Relaxed structures from a DFT study of these cases:
- an O vacancy with added 2 H near the interface of amorphous Al2O3 on β-Ga2O3(-201)
- an O vacancy near the interface of amorphous Al2O3 on β-Ga2O3(-201)

They can include metastable forms and reference structures, such as a clean host or a free molecule. Learned potentials proposed many of the starting structures, and made any amorphous part.

A periodic cell (Al48Ga60H2O161, charge +2), relaxed in r2SCAN:
271
Lattice="10.5862 0 0 0.3246 10.5813 0 0 0 25.3893" pbc="T T T"
Al 0.459 9.936 0.027
Ga 5.969 8.678 0.123
Ga 3.675 6.659 0.209
Ga 9.877 2.258 0.345
Ga 7.827 0.14 0.418
Ga 1.684 4.239 0.433
O 3.37 4.86 0.832
O 5.44 6.945 0.797
O 0.978 2.681 1.099
O 0.391 5.517 1.083
O 7.594 9.08 1.054
O 4.761 9.948 1.109
O 9.587 0.47 1.187
O 3.878 1.911 1.236
O 6.205 4.016 1.159
O 8.381 6.13 1.171
O 6.649 1.425 1.274
O 2.61 7.686 1.292
O 10.479 8.491 1.323
O 1.843 10.429 1.319
O 8.818 3.378 1.428
Ga 6.454 5.881 2.013
Ga 4.337 3.758 2.074
Ga 2.074 1.6 2.222
Ga 1.032 7.18 2.233
Ga 8.685 8.023 2.187
Ga 3.211 9.276 2.152
Ga 5.07 0.786 2.403
Ga 7.268 2.892 2.472
Ga 9.378 4.939 2.475
Ga 10.835 10.11 2.628
O 4.938 5.303 3.135
O 2.769 3.2 3.179
O 7.12 7.353 3.169
O 3.314 0.385 3.293
O 5.503 2.523 3.33
O 9.887 6.708 3.266
O 7.663 4.625 3.37
O 2.057 6.039 3.444
O 4.274 8.201 3.435
O 1.483 8.831 3.413
O 0.626 1.071 3.503
O 9.256 9.445 3.479
O 6.439 10.267 3.539
O 8.306 1.777 3.633
O 10.506 3.936 3.599
Ga 3.778 6.498 3.928
Ga 1.654 4.355 4.05
Ga 5.982 8.536 3.998
Ga 10.002 2.261 4.144
Ga 7.787 0.104 4.154
Ga 3.175 0.532 5.131
Ga 9.749 6.875 5.12
Ga 5.362 2.655 5.167
Ga 7.55 4.755 5.204
Ga 1.375 8.959 5.239
O 4.863 0.983 5.744
O 7.038 3.086 5.812
O 9.24 5.216 5.767
O 0.825 7.298 5.776
O 3.047 9.46 5.787
O 4.221 3.846 5.945
O 1.48 4.497 5.928
O 6.407 5.969 5.935
O 3.658 6.625 5.858
O 5.858 8.726 5.904
O 7.663 0.27 6.018
O 2.044 1.716 5.963
O 9.844 2.385 6.009
O 8.608 8.052 5.954
O 10.784 10.165 6.003
Ga 2.653 3.269 6.932
Ga 4.838 5.409 6.902
Ga 1.899 6.237 6.935
Ga 7.055 7.479 6.932
Ga 4.094 8.361 6.93
Ga 6.235 10.473 6.927
Ga 0.489 1.142 6.97
Ga 8.088 2.016 7.028
Ga 10.273 4.136 6.977
Ga 9.234 9.578 6.969
O 9.281 0.772 8.034
O 0.896 2.899 7.983
O 3.108 5.039 7.967
O 0.364 5.637 8.023
O 5.285 7.153 7.967
O 2.534 7.777 7.977
O 7.472 9.221 7.986
O 4.728 9.908 8.016
O 6.49 1.414 8.098
O 8.719 3.549 8.06
O 1.505 0.079 8.241
O 3.666 2.223 8.2
O 5.883 4.386 8.204
O 8.082 6.443 8.243
O 10.244 8.537 8.269
Ga 3.205 0.525 8.718
Ga 5.343 2.731 8.688
Ga 7.578 4.774 8.804
Ga 9.8 6.828 8.783
Ga 1.379 8.956 8.764
H 5.849 0.446 9.655
Ga 0.772 3.065 9.824
Ga 2.966 5.192 9.815
Ga 5.168 7.283 9.815
Ga 7.526 9.196 9.811
Ga 9.216 0.901 9.874
O 0.314 1.379 10.425
O 2.468 3.511 10.376
O 4.655 5.627 10.422
O 6.867 7.65 10.453
O 9.069 9.818 10.509
O 6.322 10.577 10.515
O 3.189 0.664 10.61
O 5.261 2.802 10.587
O 10.208 4.24 10.642
O 4.04 8.474 10.637
O 1.288 9.107 10.639
O 7.462 4.862 10.687
O 1.828 6.365 10.655
O 9.677 6.987 10.665
O 8.053 2.027 10.782
Ga 1.37 0.296 11.615
Ga 3.5 2.471 11.596
Ga 6.414 1.747 11.655
Ga 8.697 3.673 11.698
Ga 5.682 4.617 11.694
Ga 0.285 5.761 11.685
Ga 7.923 6.611 11.724
Ga 2.476 7.874 11.66
Ga 10.153 8.704 11.679
Ga 4.599 9.995 11.678
O 2.027 1.82 12.623
O 4.145 3.965 12.635
O 10.73 10.283 12.631
O 4.86 1.144 12.669
O 6.343 6.095 12.713
O 8.57 8.175 12.666
O 2.895 9.638 12.672
O 6.927 3.298 12.753
O 1.331 4.68 12.839
O 9.132 5.412 12.774
O 0.718 7.539 12.797
O 5.781 8.966 12.773
H 7.687 0.297 12.929
O 9.733 2.559 12.853
O 3.502 6.868 12.935
Ga 9.283 0.878 13.39
Ga 0.855 3.008 13.403
Ga 2.994 5.172 13.462
Ga 5.191 7.329 13.456
Ga 7.45 9.319 13.475
Al 4.699 1.205 14.52
Al 2.79 9.75 14.457
Al 6.915 3.391 14.578
Al 9.156 5.52 14.61
Al 0.581 7.654 14.63
O 6.356 1.724 14.908
O 4.469 10.147 14.887
O 8.578 3.894 15.05
O 1.299 0.286 15.123
O 0.208 5.981 15.107
O 9.072 0.968 15.182
O 0.76 2.945 15.223
O 5.686 4.539 15.207
O 2.177 8.256 15.174
O 3.559 2.314 15.331
O 2.906 5.064 15.26
O 8.022 6.706 15.302
O 5.36 7.408 15.291
O 7.279 9.524 15.261
O 9.988 8.771 15.405
Al 6.447 6.094 15.926
Al 1.872 1.738 16.014
Al 7.304 0.706 16.149
Al 4.078 3.906 16.104
Al 9.655 2.779 16.231
Al 5.557 9.073 16.177
Al 10.499 10.368 16.204
Al 1.374 5.165 16.455
Al 8.476 8.299 16.466
O 5.623 0.175 17.012
O 7.949 2.315 16.994
Al 2.343 8.33 17
O 0.097 1.401 17.117
O 10.486 4.195 17.191
O 3.957 9.081 17.242
O 1.502 6.794 17.337
O 6.75 8.107 17.337
O 8.717 10.229 17.254
O 2.66 4.165 17.414
O 6.946 5.264 17.389
O 1.05 9.5 17.445
O 2.605 1.064 17.544
O 5.104 3.518 17.657
O 9.316 7.189 17.71
Al 4.093 0.169 17.922
Al 6.978 3.408 18.095
Al 1.072 0.467 18.303
Al 8.226 5.931 18.379
Al 3.815 4.107 18.726
Al 0.337 7.402 18.715
Al 7.796 0.505 18.872
Al 10.227 4.092 18.931
O 8.471 4.235 18.978
O 6.638 1.895 19.147
Al 6.622 8.251 19.129
O 10.704 5.734 19.563
O 2.106 7.902 19.598
O 4.383 0.435 19.662
O 4.173 5.556 19.653
O 7.485 6.79 19.727
O 4.917 8.332 19.705
O 7.546 9.607 19.726
O 0.481 2.852 19.846
O 9.16 0.674 19.904
O 10.305 8.576 19.926
O 1.179 0.165 19.962
O 3.493 2.922 19.992
Al 3.604 7.166 20.119
Al 5.228 2.057 20.278
Al 1.95 3.053 20.824
Al 4.416 9.705 20.798
Al 10.54 1.262 20.924
Al 1.237 9.097 20.854
Al 9.068 9.579 20.894
O 5.822 3.709 20.953
Al 5.032 5.287 21.335
Al 0.33 5.805 21.317
Al 7.989 6.48 21.408
O 1.668 4.643 21.669
O 9.245 5.223 21.842
O 4.086 6.848 21.8
O 2.917 9.411 21.766
O 8.652 8.016 21.935
O 10.609 10.224 21.933
O 5.409 1.462 21.972
O 1.574 1.811 21.959
O 0.915 7.313 21.998
O 6.407 6.227 22.079
O 5.546 9.303 22.085
O 9.501 2.198 22.243
O 8.149 10.534 22.325
Al 6.163 0.054 22.751
Al 5.612 3.124 22.758
O 4.291 4.389 22.754
Al 5.482 7.629 22.83
Al 8.895 3.724 22.904
Al 9.26 0.638 23.224
Al 2.653 4.747 23.171
O 7.194 3.696 23.488
Al 3.1 9.399 23.559
Al 1.738 1.709 23.684
Al 0.979 7.361 23.734
Al 8.625 8.28 23.685
O 6.917 7.951 24
O 3.053 0.519 24.103
O 2.062 3.396 24.156
O 2.19 6.117 24.22
O 9.867 7.031 24.245
O 4.264 8.144 24.192
O 1.524 8.942 24.269
O 0.236 1.021 24.368
O 5.27 2.412 24.407
O 9.752 4.132 24.424
O 9.408 9.72 24.415
O 6.199 10.49 24.508
O 8.255 1.669 24.685
Al 4.486 0.969 25.138
Al 6.818 2.879 25.139
Al 9.577 5.651 25.301

A periodic cell (Al48Ga60H2O161, charge +2), relaxed in r2SCAN:
271
Lattice="10.5862 0 0 0.3246 10.5813 0 0 0 25.3893" pbc="T T T"
Al 0.462 9.932 0.028
Ga 5.972 8.677 0.123
Ga 3.677 6.657 0.205
Ga 9.884 2.255 0.347
Ga 7.835 0.135 0.425
Ga 1.691 4.233 0.44
O 3.379 4.855 0.825
O 5.445 6.941 0.791
O 0.988 2.673 1.101
O 0.396 5.511 1.084
O 7.6 9.073 1.054
O 4.768 9.945 1.112
O 9.595 0.465 1.191
O 3.888 1.907 1.24
O 6.219 4.008 1.157
O 8.387 6.12 1.173
O 6.658 1.419 1.28
O 2.614 7.684 1.29
O 10.486 8.487 1.323
O 1.854 10.425 1.318
O 8.838 3.37 1.442
Ga 6.466 5.875 2.002
Ga 4.348 3.756 2.073
Ga 2.09 1.596 2.224
Ga 1.043 7.177 2.238
Ga 8.7 8.017 2.184
Ga 3.218 9.271 2.154
Ga 5.085 0.783 2.406
Ga 7.285 2.887 2.476
Ga 9.392 4.938 2.484
Ga 10.849 10.105 2.629
O 4.954 5.299 3.126
O 2.783 3.2 3.175
O 7.138 7.341 3.158
O 3.335 0.383 3.298
O 5.522 2.518 3.338
O 9.9 6.709 3.27
O 7.681 4.612 3.38
O 2.076 6.035 3.438
O 4.292 8.193 3.422
O 1.494 8.828 3.413
O 0.647 1.063 3.501
O 9.269 9.44 3.483
O 6.458 10.262 3.545
O 8.325 1.773 3.645
O 10.53 3.935 3.598
Ga 3.796 6.493 3.925
Ga 6.002 8.522 3.974
Ga 10.03 2.259 4.13
Ga 1.675 4.356 4.054
Ga 7.807 0.1 4.163
Ga 3.206 0.526 5.138
Ga 9.765 6.886 5.13
Ga 5.393 2.651 5.175
Ga 7.584 4.745 5.216
Ga 1.387 8.964 5.242
O 4.902 0.977 5.756
O 7.068 3.073 5.834
O 9.275 5.216 5.762
O 0.851 7.295 5.768
O 3.072 9.446 5.764
O 4.251 3.846 5.941
O 1.51 4.503 5.932
O 6.438 5.96 5.932
O 3.686 6.616 5.85
O 5.89 8.692 5.878
O 7.671 0.291 6.035
O 2.08 1.723 5.954
O 9.9 2.386 5.999
O 8.627 8.063 5.973
O 10.798 10.174 6.008
Ga 2.684 3.272 6.936
Ga 4.872 5.407 6.903
Ga 1.923 6.236 6.94
Ga 4.107 8.338 6.92
Ga 6.248 10.378 6.858
Ga 0.543 1.137 6.979
Ga 8.206 2.039 6.978
Ga 10.319 4.158 6.991
Ga 7.087 7.459 6.955
Ga 9.254 9.586 7.011
O 9.298 0.781 8.047
O 0.941 2.908 7.985
O 8.765 3.56 8.041
O 3.147 5.035 7.976
O 0.392 5.651 8.034
O 5.32 7.14 7.957
O 2.565 7.766 7.959
O 7.48 9.259 8.009
O 4.755 9.885 7.96
O 6.503 1.49 8.141
O 1.569 0.065 8.21
O 3.711 2.207 8.18
O 5.931 4.38 8.2
O 8.115 6.424 8.24
O 10.289 8.529 8.246
Ga 3.276 0.501 8.718
Ga 1.419 8.951 8.75
Ga 5.28 2.821 8.811
Ga 7.625 4.758 8.837
Ga 9.816 6.844 8.797
H 6.695 1.01 8.967
Ga 0.848 3.072 9.838
Ga 3.012 5.205 9.838
Ga 5.225 7.256 9.817
Ga 9.297 0.881 9.923
Ga 7.439 9.297 9.88
O 0.404 1.37 10.375
O 2.554 3.508 10.379
O 4.715 5.602 10.427
O 6.912 7.653 10.442
O 9.1 9.79 10.459
O 6.003 0.039 10.577
O 3.218 0.661 10.584
O 1.866 6.385 10.648
O 4.091 8.47 10.59
O 1.325 9.093 10.604
O 8.108 2.044 10.721
O 5.337 2.81 10.657
O 10.278 4.21 10.699
O 7.525 4.849 10.707
O 9.702 6.981 10.673
Ga 1.469 0.289 11.535
Ga 2.53 7.903 11.632
Ga 4.728 10.007 11.589
Ga 6.51 1.582 11.675
Ga 3.584 2.471 11.651
Ga 8.757 3.595 11.746
Ga 5.762 4.57 11.714
Ga 0.313 5.793 11.687
Ga 7.953 6.625 11.74
Ga 10.147 8.714 11.675
O 10.811 10.278 12.54
O 2.053 1.862 12.597
O 2.946 9.64 12.614
O 4.808 1.188 12.68
O 4.198 3.998 12.67
O 6.385 6.082 12.726
O 8.575 8.208 12.689
O 6.995 3.243 12.755
O 1.416 4.787 12.845
O 9.168 5.397 12.783
O 0.712 7.557 12.803
O 5.789 8.986 12.809
H 7.486 0.372 12.862
O 9.873 2.507 12.917
O 3.546 6.925 12.938
Ga 0.956 3.136 13.37
Ga 5.253 7.352 13.442
Ga 7.477 9.474 13.419
Ga 3.083 5.236 13.478
Ga 10.109 0.882 13.796
Al 2.774 9.771 14.373
Al 4.658 1.212 14.496
Al 6.928 3.334 14.567
Al 9.158 5.492 14.6
Al 0.538 7.676 14.628
O 1.245 0.423 14.871
O 6.306 1.703 14.934
O 4.413 10.166 14.914
O 8.578 3.876 15.055
O 0.194 5.994 15.116
O 9.057 0.924 15.246
O 0.751 2.984 15.21
O 5.686 4.489 15.196
O 2.116 8.337 15.166
O 3.526 2.33 15.314
O 2.92 5.093 15.275
O 7.996 6.651 15.303
O 5.346 7.377 15.295
O 7.27 9.493 15.264
O 9.937 8.761 15.472
Al 6.408 6.034 15.9
Al 1.85 1.764 15.972
Al 4.064 3.899 16.097
Al 7.231 0.687 16.159
Al 5.539 9.05 16.164
Al 9.612 2.796 16.253
Al 1.355 5.172 16.448
Al 8.394 8.176 16.392
Al 10.253 10.32 16.445
O 5.6 0.146 17.027
O 7.903 2.33 16.984
Al 2.307 8.348 16.983
O 0.079 1.399 17.113
O 10.457 4.197 17.198
O 3.929 9.059 17.247
O 1.472 6.811 17.328
O 6.73 8.094 17.341
O 8.64 10.275 17.334
O 2.619 4.156 17.41
O 6.9 5.255 17.395
O 1.02 9.533 17.441
O 2.589 1.039 17.476
O 5.064 3.516 17.656
O 9.279 7.162 17.704
Al 4.069 0.144 17.909
Al 6.937 3.41 18.087
Al 1.084 0.497 18.293
Al 8.181 5.921 18.384
Al 3.775 4.111 18.719
Al 0.303 7.383 18.715
Al 7.732 0.517 18.927
Al 10.196 4.094 18.937
O 8.439 4.231 18.982
Al 6.602 8.249 19.129
O 6.591 1.905 19.151
O 10.687 5.729 19.569
O 2.078 7.902 19.599
O 4.338 0.436 19.652
O 4.14 5.554 19.653
O 7.459 6.788 19.735
O 4.895 8.332 19.704
O 0.454 2.85 19.848
O 7.502 9.606 19.762
O 1.154 0.173 19.949
O 9.12 0.677 19.924
O 10.279 8.577 19.913
O 3.457 2.922 19.985
Al 3.58 7.169 20.115
Al 5.18 2.063 20.279
Al 1.921 3.055 20.828
Al 1.217 9.096 20.845
Al 4.398 9.705 20.795
Al 10.516 1.259 20.923
Al 9.046 9.573 20.902
O 5.789 3.709 20.953
Al 5.007 5.289 21.336
Al 0.31 5.804 21.324
Al 7.968 6.476 21.413
O 1.646 4.641 21.676
O 9.227 5.218 21.845
O 4.068 6.85 21.797
O 2.897 9.413 21.759
O 8.641 8.008 21.938
O 10.595 10.217 21.928
O 5.386 1.458 21.967
O 1.558 1.806 21.959
O 0.896 7.314 21.998
O 6.386 6.222 22.084
O 5.523 9.304 22.089
O 9.489 2.193 22.248
O 8.135 10.528 22.337
Al 6.146 0.052 22.751
Al 5.596 3.122 22.757
O 4.275 4.39 22.76
Al 5.467 7.628 22.83
Al 8.883 3.719 22.907
Al 9.251 0.634 23.228
Al 2.637 4.744 23.174
O 7.182 3.687 23.484
Al 3.093 9.394 23.552
Al 1.732 1.705 23.682
Al 0.971 7.36 23.734
Al 8.618 8.277 23.688
O 6.908 7.952 23.997
O 3.047 0.514 24.102
O 2.054 3.391 24.157
O 2.179 6.115 24.221
O 9.86 7.027 24.248
O 4.253 8.138 24.191
O 1.518 8.94 24.267
O 0.231 1.017 24.369
O 5.263 2.405 24.406
O 9.743 4.125 24.425
O 9.406 9.716 24.419
O 6.191 10.486 24.509
O 8.255 1.665 24.691
Al 4.479 0.96 25.139
Al 6.812 2.868 25.135
Al 9.581 5.643 25.303

A periodic cell (Al48Ga60H2O161, charge +2), relaxed in r2SCAN:
271
Lattice="10.5862 0 0 0.3246 10.5813 0 0 0 25.3893" pbc="T T T"
Al 0.466 9.933 0.032
Ga 5.975 8.68 0.134
Ga 3.683 6.656 0.211
Ga 7.837 0.14 0.427
Ga 9.888 2.254 0.352
Ga 1.692 4.236 0.434
O 3.381 4.855 0.821
O 5.451 6.942 0.795
O 0.991 2.675 1.095
O 0.399 5.516 1.08
O 7.606 9.077 1.053
O 4.768 9.944 1.111
O 9.599 0.468 1.188
O 3.886 1.905 1.238
O 6.213 4.011 1.157
O 8.391 6.134 1.168
O 6.658 1.424 1.271
O 2.62 7.684 1.29
O 10.492 8.49 1.32
O 1.858 10.426 1.318
O 8.828 3.378 1.424
Ga 6.466 5.88 2.014
Ga 4.348 3.756 2.073
Ga 2.089 1.596 2.227
Ga 1.046 7.176 2.233
Ga 8.697 8.02 2.19
Ga 3.222 9.269 2.161
Ga 5.081 0.781 2.407
Ga 7.278 2.891 2.473
Ga 9.393 4.942 2.47
Ga 10.852 10.105 2.631
O 4.952 5.297 3.13
O 2.78 3.2 3.167
O 7.132 7.351 3.171
O 3.336 0.379 3.305
O 5.514 2.514 3.331
O 9.903 6.71 3.265
O 7.675 4.632 3.353
O 2.073 6.032 3.437
O 4.291 8.191 3.436
O 1.506 8.825 3.406
O 0.642 1.069 3.493
O 9.27 9.441 3.474
O 6.453 10.258 3.536
O 8.322 1.768 3.619
O 10.523 3.934 3.585
Ga 3.793 6.489 3.931
Ga 1.67 4.349 4.05
Ga 5.997 8.529 4.011
Ga 10.018 2.26 4.125
Ga 7.8 0.097 4.152
Ga 9.772 6.875 5.124
Ga 3.233 0.509 5.151
Ga 5.392 2.642 5.172
Ga 7.57 4.771 5.187
Ga 1.413 8.941 5.234
O 4.917 0.968 5.772
O 7.074 3.094 5.768
O 9.266 5.21 5.751
O 0.857 7.283 5.767
O 3.084 9.436 5.785
O 4.239 3.826 5.94
O 1.502 4.474 5.925
O 6.427 5.964 5.942
O 3.676 6.601 5.857
O 5.884 8.717 5.913
O 7.699 0.267 6.013
O 2.087 1.7 5.952
O 9.883 2.377 5.989
O 8.63 8.053 5.958
O 10.823 10.151 5.976
Ga 0.544 1.114 6.948
Ga 2.686 3.24 6.941
Ga 4.858 5.385 6.901
Ga 1.925 6.217 6.932
Ga 7.068 7.494 6.942
Ga 4.129 8.348 6.936
Ga 8.135 2.021 6.96
Ga 10.309 4.127 6.964
Ga 9.265 9.574 6.962
Ga 6.285 10.481 6.998
O 9.359 0.751 7.984
O 0.925 2.874 7.977
O 8.74 3.54 8.029
O 3.116 5 7.967
O 0.38 5.633 8.004
O 5.297 7.119 7.965
O 2.574 7.747 7.981
O 7.492 9.245 8.016
O 4.759 9.878 8.028
O 6.607 1.477 8.088
O 1.558 0.055 8.243
O 3.696 2.174 8.214
O 5.882 4.343 8.199
O 8.105 6.441 8.206
O 10.293 8.537 8.244
Ga 5.358 2.675 8.726
Ga 7.583 4.779 8.725
Ga 3.26 0.48 8.792
Ga 9.816 6.838 8.751
Ga 1.427 8.932 8.758
H 7.632 2.174 9.655
Ga 9.397 0.721 9.804
Ga 0.813 3.017 9.818
Ga 2.979 5.133 9.818
Ga 5.175 7.232 9.814
Ga 7.387 9.329 9.875
O 0.382 1.329 10.439
O 2.501 3.452 10.399
O 4.666 5.565 10.407
O 6.874 7.647 10.388
O 8.08 1.985 10.503
O 9.072 9.762 10.476
O 5.333 2.736 10.624
O 10.227 4.192 10.599
O 7.481 4.818 10.619
O 1.843 6.323 10.646
O 9.698 6.95 10.624
O 1.3 9.073 10.639
O 3.194 0.599 10.664
O 4.077 8.403 10.701
O 6.287 10.523 10.747
Ga 3.517 2.365 11.637
Ga 5.676 4.501 11.649
Ga 0.29 5.73 11.63
Ga 7.899 6.578 11.595
Ga 1.412 0.23 11.659
Ga 6.404 1.521 11.719
Ga 8.708 3.697 11.67
Ga 2.475 7.84 11.664
Ga 10.148 8.68 11.672
Ga 4.742 9.9 11.738
O 4.133 3.899 12.638
O 6.314 6.011 12.65
O 8.572 8.1 12.588
O 10.706 10.255 12.642
H 7.629 0.548 12.745
O 4.776 1.121 12.75
O 2.005 1.769 12.656
O 6.966 3.206 12.675
O 9.123 5.371 12.69
O 2.924 9.566 12.695
O 9.672 2.487 12.755
O 1.257 4.619 12.83
O 0.699 7.516 12.799
O 3.406 6.766 12.949
O 5.825 8.778 12.957
Ga 9.123 0.812 13.313
Ga 0.775 2.93 13.355
Ga 2.929 5.057 13.437
Ga 5.083 7.176 13.44
Ga 7.446 8.461 13.904
Al 6.909 3.359 14.501
Al 9.137 5.507 14.495
Al 2.809 9.712 14.46
Al 4.694 1.168 14.569
Al 0.546 7.658 14.632
O 6.351 1.72 14.91
O 4.459 10.115 14.941
O 8.561 3.905 14.989
O 7.877 6.73 14.959
O 1.32 0.274 15.114
O 9.066 0.942 15.148
O 5.664 4.497 15.145
O 10.726 5.992 15.105
O 0.722 2.923 15.184
O 2.866 5.035 15.246
O 2.147 8.245 15.19
O 5.336 7.369 15.312
O 3.551 2.301 15.359
O 9.956 8.794 15.435
O 7.303 9.493 15.367
Al 6.424 6.033 15.816
Al 1.866 1.754 16.009
Al 7.31 0.745 16.148
Al 4.058 3.904 16.094
Al 10.623 10.408 16.066
Al 9.647 2.791 16.195
Al 5.534 9.072 16.221
Al 1.352 5.168 16.449
Al 8.485 8.571 16.72
O 5.585 0.21 17.008
O 7.953 2.36 16.959
Al 2.328 8.326 17.013
O 0.097 1.406 17.078
O 10.474 4.195 17.178
O 7.019 5.303 17.273
O 1.475 6.792 17.338
O 3.939 9.073 17.278
O 8.656 10.308 17.342
O 2.648 4.173 17.415
O 6.748 8.167 17.412
O 1.038 9.512 17.422
O 2.579 1.07 17.55
O 5.116 3.599 17.646
O 9.292 7.253 17.711
Al 4.067 0.182 17.93
Al 6.983 3.436 18.058
Al 1.038 0.473 18.293
Al 8.204 5.979 18.359
Al 3.808 4.143 18.722
Al 0.336 7.413 18.73
Al 7.753 0.538 18.933
Al 10.198 4.106 18.919
O 8.44 4.276 18.958
O 6.617 1.936 19.129
Al 6.584 8.27 19.19
O 10.674 5.749 19.558
O 2.079 7.909 19.595
O 4.372 0.456 19.669
O 4.158 5.583 19.662
O 7.46 6.796 19.731
O 4.883 8.353 19.738
O 0.459 2.869 19.84
O 7.517 9.627 19.775
O 9.133 0.698 19.934
O 10.284 8.595 19.924
O 1.152 0.175 19.954
O 3.485 2.945 19.977
Al 3.576 7.185 20.146
Al 5.212 2.085 20.279
Al 1.937 3.066 20.809
Al 4.397 9.736 20.816
Al 10.528 1.275 20.933
Al 1.216 9.113 20.861
Al 9.055 9.591 20.918
O 5.81 3.727 20.958
Al 5.016 5.3 21.346
Al 0.313 5.809 21.316
Al 7.976 6.482 21.413
O 1.659 4.654 21.659
O 9.232 5.224 21.839
O 4.066 6.854 21.82
O 2.897 9.42 21.768
O 1.571 1.821 21.948
O 8.643 8.018 21.939
O 10.603 10.229 21.938
O 5.409 1.474 21.966
O 0.902 7.319 21.991
O 6.391 6.242 22.081
O 5.527 9.319 22.099
O 9.501 2.204 22.252
O 8.144 10.541 22.341
Al 6.157 0.066 22.76
Al 5.607 3.133 22.764
O 4.281 4.394 22.759
Al 5.472 7.641 22.843
Al 8.891 3.728 22.911
Al 9.258 0.646 23.239
Al 2.642 4.752 23.168
O 7.191 3.699 23.49
Al 3.097 9.401 23.565
Al 1.737 1.713 23.677
Al 0.976 7.364 23.731
Al 8.621 8.283 23.692
O 6.912 7.958 24.002
O 3.054 0.523 24.097
O 2.056 3.399 24.148
O 2.183 6.12 24.216
O 9.865 7.034 24.242
O 4.258 8.147 24.199
O 1.521 8.943 24.266
O 0.24 1.021 24.366
O 5.271 2.41 24.406
O 9.755 4.14 24.42
O 9.411 9.721 24.419
O 6.198 10.493 24.513
O 8.263 1.669 24.686
Al 4.486 0.967 25.142
Al 6.82 2.874 25.143
Al 9.584 5.654 25.3
